Relaxed structures: Fm-3m PtSn2(111) on P-3m1 SrMg2N2(0001)

4 cells of PtSn2(111) on 7 of SrMg2N2(0001), with [01-1] along [5-4-10]; the film is strained by +4.4% and +4.4% in the plane and −4.7% along its normal. The learned potential PET-MAD placed the film on the substrate, for up to three pairs of terminations. DFT then relaxed up to 6 Å on each side of the interface, with the rest of the substrate held and the rest of the film rigid, and the same atoms of each slab alone.

The interface (42 Mg, 42 N, 16 Pt, 32 Sn and 21 Sr atoms), relaxed in r2SCAN+rVV10:
153
Lattice="-1.8013 9.36 0 -7.2053 -6.24 0 0 0 44.8" pbc="T T F"
Mg -7.206 -2.079 6.505
Mg -3.603 -2.079 6.505
Mg -5.405 1.041 6.505
Mg -1.802 1.041 6.505
Mg -7.206 4.161 6.505
Mg -3.603 4.161 6.505
Mg -1.802 7.281 6.505
N -7.206 -4.161 7.089
N -5.404 -1.041 7.089
N -1.802 -1.041 7.089
N -7.206 2.079 7.089
N -3.603 2.079 7.089
N -5.404 5.199 7.089
N -1.802 5.199 7.089
Sr -5.395 -3.114 8.858
Sr -7.196 0.006 8.858
Sr -3.594 0.006 8.858
Sr -8.998 3.126 8.858
Sr -5.395 3.126 8.858
Sr -1.792 3.126 8.858
Sr -3.594 6.246 8.858
N -7.203 -2.08 10.649
N -3.601 -2.08 10.649
N -5.402 1.04 10.649
N -1.799 1.04 10.649
N -7.203 4.16 10.649
N -3.601 4.16 10.649
N -1.799 7.28 10.649
Mg -7.205 -4.16 11.199
Mg -5.404 -1.04 11.199
Mg -1.801 -1.04 11.199
Mg -7.205 2.08 11.199
Mg -3.603 2.08 11.199
Mg -5.404 5.2 11.199
Mg -1.801 5.2 11.199
Mg -7.205 -2.08 12.853
Mg -3.603 -2.08 12.853
Mg -5.404 1.04 12.853
Mg -1.801 1.04 12.853
Mg -7.205 4.16 12.853
Mg -3.603 4.16 12.853
Mg -1.801 7.28 12.853
N -7.205 -4.16 13.414
N -5.404 -1.04 13.414
N -1.801 -1.04 13.414
N -7.205 2.08 13.414
N -3.603 2.08 13.414
N -5.404 5.2 13.414
N -1.801 5.2 13.414
Sr -5.404 -3.12 15.193
Sr -7.205 0 15.193
Sr -3.603 0 15.193
Sr 0 0 15.193
Sr -5.404 3.12 15.193
Sr -1.801 3.12 15.193
Sr -3.603 6.24 15.193
N -7.205 -2.08 16.972
N -3.603 -2.08 16.972
N -5.404 1.04 16.972
N -1.801 1.04 16.972
N -7.205 4.16 16.972
N -3.603 4.16 16.972
N -1.801 7.28 16.972
Mg -7.205 -4.16 17.533
Mg -5.404 -1.04 17.533
Mg -1.801 -1.04 17.533
Mg -7.205 2.08 17.533
Mg -3.603 2.08 17.533
Mg -5.404 5.2 17.533
Mg -1.801 5.2 17.533
Mg -7.208 -2.101 19.185
Mg -3.616 -2.103 19.195
Mg -5.386 1.047 19.186
Mg -1.8 1.04 19.189
Mg -7.18 4.158 19.195
Mg -3.614 4.182 19.195
Mg -1.817 7.292 19.185
N -5.396 -1.062 19.735
N -7.192 2.097 19.737
N -1.823 5.203 19.735
N -7.205 -4.163 19.758
N -1.802 -1.04 19.758
N -3.601 2.08 19.758
N -5.404 5.199 19.805
Sr -7.206 -0.004 21.367
Sr -7.158 -6.173 21.517
Sr -3.567 -0.077 21.511
Sr -1.884 3.125 21.517
Sr -5.506 -3.168 21.597
Sr -5.309 3.053 21.599
Sr -3.591 6.352 21.601
N -5.376 0.881 23.044
N -7.35 -2.03 23.052
N -1.682 7.377 23.06
N -1.799 1.039 23.284
N -3.876 -2.146 23.465
N -7.005 3.95 23.465
N -3.52 4.427 23.461
Mg -7.051 1.831 23.848
Mg -5.689 -1.052 23.852
Mg -1.666 5.444 23.856
Mg -5.4 5.2 23.961
Mg -0.96 -0.643 24.216
Mg -3.68 1.137 24.208
Mg -0.769 2.613 24.216
Sn -5.871 -5.042 25.508
Sn -3.22 -1.766 25.52
Sn -3.524 3.649 25.508
Sn -7.2 0.013 26.224
Pt -4.55 0.252 26.766
Pt -8.769 2.169 26.771
Pt -1.106 3.829 26.759
Pt -5.411 5.186 26.768
Sn -1.801 1.045 27.365
Sn -5.579 -2.317 27.565
Sn -6.037 2.57 27.573
Sn -2.812 5.973 27.573
Sn -4.417 0.508 29.431
Sn -0.98 3.696 29.444
Sn -1.758 8.451 29.445
Sn -5.401 5.269 29.506
Pt -5.456 -2.018 30.299
Pt -1.794 1.088 30.281
Pt -6.264 2.592 30.301
Pt -2.681 5.791 30.313
Sn -6.297 -4.636 31.115
Sn -2.695 -1.516 31.115
Sn -7.198 0.044 31.115
Sn -3.595 3.164 31.115
Sn -5.396 -2.035 33.026
Sn -1.793 1.085 33.026
Sn -6.296 2.645 33.026
Sn -2.694 5.765 33.026
Pt -6.298 -4.635 33.847
Pt -2.695 -1.515 33.847
Pt -7.198 0.045 33.847
Pt -3.596 3.165 33.847
Sn -4.497 0.564 34.643
Sn -0.894 3.684 34.643
Sn -5.398 5.244 34.643
Sn -1.795 8.364 34.643
Sn -6.288 -4.644 36.634
Sn -2.685 -1.523 36.634
Sn -7.188 0.037 36.634
Sn -3.586 3.157 36.634
Pt -4.485 0.554 37.312
Pt -0.882 3.674 37.312
Pt -5.385 5.234 37.312
Pt -1.783 8.354 37.312
Sn -5.385 -2.051 38.336
Sn -1.782 1.069 38.336
Sn -6.285 2.629 38.336
Sn -2.683 5.749 38.336

The strained slab of Fm-3m PtSn2(111) alone (16 Pt and 32 Sn atoms), relaxed in r2SCAN+rVV10:
48
Lattice="-1.8013 9.36 0 -7.2053 -6.24 0 0 0 25.6" pbc="T T F"
Sn -6.326 -4.75 6.594
Sn -2.724 -1.63 6.594
Sn -7.227 -0.07 6.594
Sn -3.624 3.05 6.594
Pt -4.517 0.474 7.587
Pt -0.914 3.594 7.587
Pt -5.417 5.154 7.587
Pt -1.815 8.274 7.587
Sn -5.418 -2.127 8.236
Sn -1.815 0.993 8.236
Sn -6.318 2.553 8.236
Sn -2.716 5.673 8.236
Sn -4.49 0.551 10.221
Sn -0.887 3.671 10.221
Sn -5.391 5.231 10.221
Sn -1.788 8.351 10.221
Pt -5.396 -2.064 11.015
Pt -1.793 1.056 11.015
Pt -6.296 2.616 11.015
Pt -2.693 5.736 11.015
Sn -6.298 -4.669 11.848
Sn -2.695 -1.549 11.848
Sn -7.199 0.011 11.848
Sn -3.596 3.131 11.848
Sn -5.396 -2.068 13.759
Sn -1.794 1.052 13.759
Sn -6.297 2.612 13.759
Sn -2.694 5.732 13.759
Pt -6.298 -4.668 14.579
Pt -2.695 -1.548 14.579
Pt -7.199 0.012 14.579
Pt -3.596 3.132 14.579
Sn -4.497 0.53 15.376
Sn -0.895 3.65 15.376
Sn -5.398 5.21 15.376
Sn -1.795 8.33 15.376
Sn -6.288 -4.677 17.367
Sn -2.685 -1.557 17.367
Sn -7.189 0.003 17.367
Sn -3.586 3.123 17.367
Pt -4.485 0.52 18.044
Pt -0.882 3.641 18.044
Pt -5.386 5.201 18.044
Pt -1.783 8.321 18.044
Sn -5.385 -2.085 19.069
Sn -1.782 1.035 19.069
Sn -6.286 2.595 19.069
Sn -2.683 5.715 19.069
